Relaxed structures: Imma Zn2SnO4(101) [spinel (111)] on F-43m SiC(111)A

2 cells of Zn2SnO4(101) on 8 of SiC(111)A, with [1-1-1] along [10-1]; the film is strained by +1.2% and −1.3% in the plane and +0.1% along its normal. The learned potential PET-MAD placed the film on the substrate, for up to three pairs of terminations. DFT then relaxed up to 6 Å on each side of the interface, with the rest of the substrate held and the rest of the film rigid, and the same atoms of each slab alone.

The interface (72 C, 80 O, 72 Si, 20 Sn and 40 Zn atoms), relaxed in r2SCAN+rVV10:
284
Lattice="6.1523 0 0 0 10.6561 0 0 0 60.48" pbc="T T F"
Si 0.001 1.778 7.039
Si 3.077 7.106 7.039
C 0 0.112 7.95
C 1.443 2.611 7.951
C 4.71 2.61 7.953
C 3.076 5.44 7.95
C 1.634 7.938 7.953
C 4.519 7.939 7.951
C 3.075 0.001 8.094
C 6.151 5.329 8.094
Si 3.076 3.552 8.303
Si -0.001 8.88 8.303
Si 1.622 0.84 8.651
Si 4.528 0.838 8.652
Si 0.001 3.652 8.653
Si 1.452 6.166 8.652
Si 4.698 6.168 8.651
Si 3.077 8.98 8.653
C 3.078 3.552 10.353
C 0.001 8.88 10.353
C 1.529 0.894 10.527
C 4.625 0.893 10.528
C 0.001 3.541 10.528
C 1.549 6.221 10.528
C 4.606 6.222 10.527
C 3.077 8.869 10.528
Si 0 1.775 11.126
Si 3.077 1.789 11.092
Si 1.55 4.432 11.093
Si 4.603 4.433 11.092
Si 0.001 7.117 11.092
Si 3.077 7.103 11.126
Si 1.527 9.761 11.092
Si 4.627 9.761 11.093
C 0 1.776 12.987
C 3.076 1.776 12.987
C 1.538 4.44 12.987
C 4.614 4.44 12.987
C 0 7.104 12.987
C 3.076 7.104 12.987
C 1.538 9.768 12.987
C 4.614 9.768 12.987
Si 0 0 13.615
Si 3.076 0 13.615
Si 1.538 2.664 13.615
Si 4.614 2.664 13.615
Si 0 5.328 13.615
Si 3.076 5.328 13.615
Si 1.538 7.992 13.615
Si 4.614 7.992 13.615
C 0 0 15.499
C 3.076 0 15.499
C 1.538 2.664 15.499
C 4.614 2.664 15.499
C 0 5.328 15.499
C 3.076 5.328 15.499
C 1.538 7.992 15.499
C 4.614 7.992 15.499
Si 1.538 0.888 16.127
Si 4.614 0.888 16.127
Si 0 3.552 16.127
Si 3.076 3.552 16.127
Si 1.538 6.216 16.127
Si 4.614 6.216 16.127
Si 0 8.88 16.127
Si 3.076 8.88 16.127
C 1.538 0.888 18.011
C 4.614 0.888 18.011
C 0 3.552 18.011
C 3.076 3.552 18.011
C 1.538 6.216 18.011
C 4.614 6.216 18.011
C 0 8.88 18.011
C 3.076 8.88 18.011
Si 0 1.776 18.639
Si 3.076 1.776 18.639
Si 1.538 4.44 18.639
Si 4.614 4.44 18.639
Si 0 7.104 18.639
Si 3.076 7.104 18.639
Si 1.538 9.768 18.639
Si 4.614 9.768 18.639
C 0 1.776 20.522
C 3.076 1.776 20.522
C 1.538 4.44 20.522
C 4.614 4.44 20.522
C 0 7.104 20.522
C 3.076 7.104 20.522
C 1.538 9.768 20.522
C 4.614 9.768 20.522
Si 0 0 21.15
Si 3.076 0 21.15
Si 1.538 2.664 21.15
Si 4.614 2.664 21.15
Si 0 5.328 21.15
Si 3.076 5.328 21.15
Si 1.538 7.992 21.15
Si 4.614 7.992 21.15
C 0 0 23.034
C 3.076 0 23.034
C 1.538 2.664 23.034
C 4.614 2.664 23.034
C 0 5.328 23.034
C 3.076 5.328 23.034
C 1.538 7.992 23.034
C 4.614 7.992 23.034
Si 1.539 0.888 23.666
Si 4.613 0.886 23.666
Si 0.003 3.552 23.652
Si 3.073 3.552 23.666
Si 1.538 6.215 23.669
Si 4.615 6.218 23.664
Si 3.076 8.881 23.652
Si 6.151 8.881 23.669
C 0.005 3.549 25.514
C 3.073 8.884 25.507
C 1.538 0.889 25.558
C 4.612 0.882 25.555
C 3.071 3.551 25.561
C 1.54 6.213 25.566
C 4.617 6.218 25.554
C 6.148 8.886 25.561
Si 3.08 1.771 26.17
Si 6.147 1.78 26.175
Si 1.524 4.431 26.197
Si 4.627 4.43 26.163
Si 0.001 7.112 26.169
Si 3.081 7.127 26.177
Si 1.549 9.765 26.185
Si 4.594 9.759 26.198
C 6.136 1.842 28.032
C 4.689 4.385 28.017
C 3.086 7.21 28.032
C 1.616 9.727 28.045
C 3.084 1.775 28.091
C 1.438 4.379 28.109
C 0.007 7.116 28.087
C 4.507 9.711 28.066
Zn 3.089 5.343 28.491
Si 1.506 2.619 28.59
Si 4.641 2.679 28.593
Si 6.108 5.325 28.58
Si 1.574 8.012 28.592
Zn 6.131 10.639 28.629
Si 4.601 7.999 28.663
Si 3.065 10.643 28.677
O 6.079 5.369 30.347
O 2.978 0.07 30.378
O 1.526 2.578 30.352
O 4.689 2.725 30.385
O 4.647 7.876 30.369
O 1.625 8.03 30.378
O 0.029 0.012 30.628
O 3.203 5.401 30.588
Zn 1.58 4.462 30.757
Sn 0.026 1.734 31.582
Zn 3.132 1.715 31.577
Sn 4.672 4.489 31.616
Zn 0.015 7.209 31.574
Sn 3.179 7.186 31.575
Sn 1.571 9.823 31.555
O 0.081 3.572 32.577
O 1.611 6.362 32.642
O 1.571 0.918 32.72
O 3.231 3.522 32.681
O 4.661 6.244 32.72
O 3.046 8.891 32.696
O 4.662 1.093 32.774
O 0.206 8.847 32.751
Zn 4.741 9.836 33.342
Zn 1.697 4.55 33.45
Zn 4.565 2.64 34.079
Zn 1.536 8.002 34.052
Zn 1.433 0.829 34.764
Zn 4.52 6.177 34.783
O 3.098 1.796 35.337
O 5.967 1.794 35.349
O 4.532 4.283 35.349
O 0.022 7.124 35.337
O 2.891 7.122 35.349
O 1.456 9.611 35.349
O 1.54 4.449 35.35
O 4.616 9.777 35.35
Sn 4.556 0.863 36.504
Sn 3.019 3.527 36.503
Zn 6.095 3.526 36.5
Sn 1.48 6.191 36.504
Zn 3.019 8.854 36.5
Sn 6.095 8.855 36.503
O 4.497 2.603 37.657
O 1.504 2.769 37.653
O 0.068 5.258 37.655
O 2.938 5.257 37.67
O 1.421 7.931 37.657
O 4.581 8.097 37.653
O 3.144 10.586 37.655
O 6.014 10.585 37.67
Zn 1.546 0.9 38.271
Zn 4.622 6.228 38.271
Zn 1.431 4.385 38.967
Zn 4.507 9.713 38.967
Zn 4.397 2.546 39.665
Zn 1.321 7.874 39.665
O 4.438 0.677 40.279
O 1.446 0.843 40.28
O 2.798 3.516 40.279
O 6.081 3.518 40.267
O 1.362 6.005 40.279
O 4.523 6.171 40.28
O 3.004 8.846 40.267
O 5.874 8.845 40.279
Sn 1.387 2.585 41.433
Zn 2.925 5.248 41.43
Sn 6.002 5.249 41.433
Sn 4.463 7.913 41.433
Sn 2.926 10.577 41.433
Zn 6.002 10.576 41.43
O 2.844 1.651 42.6
O 6.127 1.652 42.585
O 1.327 4.325 42.586
O 4.487 4.491 42.583
O 3.051 6.98 42.585
O 5.92 6.979 42.6
O 4.404 9.654 42.586
O 1.411 9.819 42.583
Zn 4.529 2.622 43.201
Zn 1.453 7.95 43.201
Zn 1.337 0.779 43.897
Zn 4.413 6.107 43.897
Zn 1.227 4.269 44.595
Zn 4.304 9.597 44.595
O 1.269 2.399 45.208
O 4.429 2.565 45.209
O 2.911 5.24 45.196
O 5.78 5.239 45.208
O 4.345 7.727 45.208
O 1.353 7.893 45.209
O 2.704 10.567 45.208
O 5.987 10.568 45.196
Zn 2.832 1.642 46.359
Sn 5.909 1.643 46.363
Sn 4.37 4.307 46.363
Sn 2.832 6.971 46.363
Zn 5.908 6.971 46.359
Sn 1.293 9.635 46.363
O 1.234 0.72 47.516
O 4.394 0.885 47.513
O 2.957 3.374 47.514
O 5.827 3.373 47.53
O 4.31 6.048 47.516
O 1.318 6.213 47.513
O 2.751 8.701 47.53
O 6.034 8.702 47.514
Zn 1.359 4.344 48.13
Zn 4.435 9.672 48.13
Zn 1.214 7.782 48.825
Zn 4.329 2.541 48.857
Zn 1.132 0.717 49.476
Zn 4.199 5.937 49.506
O 2.781 1.613 50.096
O 5.678 1.582 50.112
O 1.254 4.299 50.147
O 2.604 6.931 50.103
O 5.854 6.959 50.102
O 1.135 9.511 50.111
O 4.225 4.104 50.155
O 4.289 9.588 50.208
Zn 2.68 8.646 51.159
Sn 4.239 0.747 51.251
Sn 5.835 8.656 51.264
Sn 2.688 3.367 51.357
Sn 1.187 6.004 51.36
Zn 5.76 3.39 51.479
O 1.189 7.826 52.313
O 4.184 2.406 52.367
O 1.169 2.546 52.387
O 2.658 5.108 52.45
O 5.909 5.134 52.438
O 4.33 7.895 52.542
O 2.799 10.439 52.523
Zn 1.144 0.74 52.605
Zn 4.293 5.967 52.62
O 5.641 10.369 52.567
Zn 4.095 9.489 53.471

The strained slab of Imma Zn2SnO4(101) [spinel (111)] alone (80 O, 20 Sn and 40 Zn atoms), relaxed in r2SCAN+rVV10:
140
Lattice="6.1523 0 0 0 10.6561 0 0 0 38.4" pbc="T T F"
Zn 4.824 6.324 7.135
Zn 4.626 9.838 8.04
Zn 1.619 4.439 8.066
O 6.11 5.384 8.12
O 3.283 5.451 8.082
O 4.592 7.911 8.099
O 3.01 0.028 8.186
O 0.108 0.054 8.172
O 1.594 2.623 8.229
O 4.732 2.764 8.259
O 1.584 7.987 8.313
Zn 3.157 1.778 9.147
Sn 0.076 1.8 9.258
Sn 1.578 9.809 9.259
Sn 4.679 4.418 9.389
Sn 3.086 7.16 9.374
Zn 0.08 7.169 9.473
O 4.625 6.228 10.432
O 1.517 0.867 10.456
O 4.703 1.056 10.466
O 6.142 3.547 10.526
O 3.238 3.575 10.511
O 1.632 6.305 10.514
O 0.164 8.894 10.515
O 3.066 8.866 10.519
Zn 4.718 9.882 11.137
Zn 1.634 4.444 11.168
Zn 4.588 2.613 11.779
Zn 1.55 8.04 11.811
Zn 1.411 0.829 12.445
Zn 4.497 6.149 12.521
O 3.089 1.791 13.105
O 5.958 1.789 13.117
O 4.523 4.278 13.117
O 1.531 4.443 13.118
O 0.013 7.119 13.105
O 2.882 7.117 13.117
O 1.447 9.606 13.117
O 4.607 9.771 13.118
Sn 4.547 0.857 14.271
Sn 3.01 3.522 14.271
Zn 6.086 3.521 14.268
Sn 1.471 6.186 14.271
Zn 3.01 8.849 14.268
Sn 6.086 8.85 14.271
O 4.488 2.598 15.425
O 1.496 2.764 15.421
O 0.059 5.252 15.423
O 2.929 5.252 15.438
O 1.412 7.926 15.425
O 4.572 8.092 15.421
O 3.135 10.581 15.423
O 6.005 10.58 15.438
Zn 1.537 0.895 16.039
Zn 4.613 6.223 16.039
Zn 1.422 4.38 16.735
Zn 4.498 9.708 16.735
Zn 4.388 2.541 17.433
Zn 1.312 7.869 17.433
O 4.429 0.672 18.047
O 1.438 0.838 18.048
O 2.789 3.511 18.047
O 6.072 3.513 18.035
O 1.353 6 18.047
O 4.514 6.166 18.048
O 2.995 8.841 18.035
O 5.865 8.839 18.047
Sn 1.378 2.579 19.201
Zn 2.917 5.243 19.198
Sn 5.993 5.244 19.201
Sn 4.454 7.908 19.201
Sn 2.917 10.572 19.201
Zn 5.993 10.571 19.198
O 2.835 1.646 20.368
O 6.118 1.647 20.352
O 1.318 4.32 20.354
O 4.478 4.486 20.351
O 3.042 6.975 20.352
O 5.911 6.974 20.368
O 4.394 9.649 20.354
O 1.402 9.814 20.351
Zn 4.52 2.617 20.968
Zn 1.444 7.945 20.968
Zn 1.328 0.774 21.665
Zn 4.404 6.102 21.665
Zn 1.218 4.263 22.363
Zn 4.295 9.591 22.363
O 1.26 2.394 22.976
O 4.42 2.56 22.977
O 2.902 5.235 22.964
O 5.771 5.233 22.976
O 4.336 7.722 22.976
O 1.344 7.888 22.977
O 2.695 10.562 22.976
O 5.978 10.563 22.964
Zn 2.823 1.637 24.127
Sn 5.899 1.638 24.131
Sn 4.361 4.302 24.131
Sn 2.823 6.966 24.131
Zn 5.899 6.965 24.127
Sn 1.284 9.63 24.131
O 1.225 0.715 25.284
O 4.385 0.88 25.28
O 2.948 3.369 25.282
O 5.818 3.368 25.297
O 4.301 6.043 25.284
O 1.309 6.208 25.28
O 2.742 8.696 25.297
O 6.025 8.697 25.282
Zn 1.35 4.339 25.898
Zn 4.426 9.667 25.898
Zn 4.32 2.536 26.625
Zn 1.205 7.777 26.593
Zn 1.123 0.712 27.244
Zn 4.189 5.932 27.274
O 2.772 1.608 27.863
O 5.669 1.577 27.88
O 4.216 4.098 27.922
O 1.245 4.294 27.915
O 2.595 6.926 27.871
O 5.845 6.954 27.87
O 1.125 9.506 27.879
O 4.28 9.583 27.976
Zn 2.671 8.64 28.927
Sn 4.23 0.742 29.019
Sn 5.827 8.651 29.032
Sn 2.679 3.362 29.125
Sn 1.178 5.999 29.128
Zn 5.751 3.384 29.247
O 4.176 2.401 30.134
O 1.18 7.821 30.081
O 1.16 2.541 30.154
O 2.648 5.103 30.218
O 5.9 5.128 30.206
O 4.321 7.889 30.31
O 2.79 10.434 30.291
O 5.632 10.364 30.335
Zn 1.135 0.735 30.373
Zn 4.284 5.962 30.388
Zn 4.086 9.484 31.239
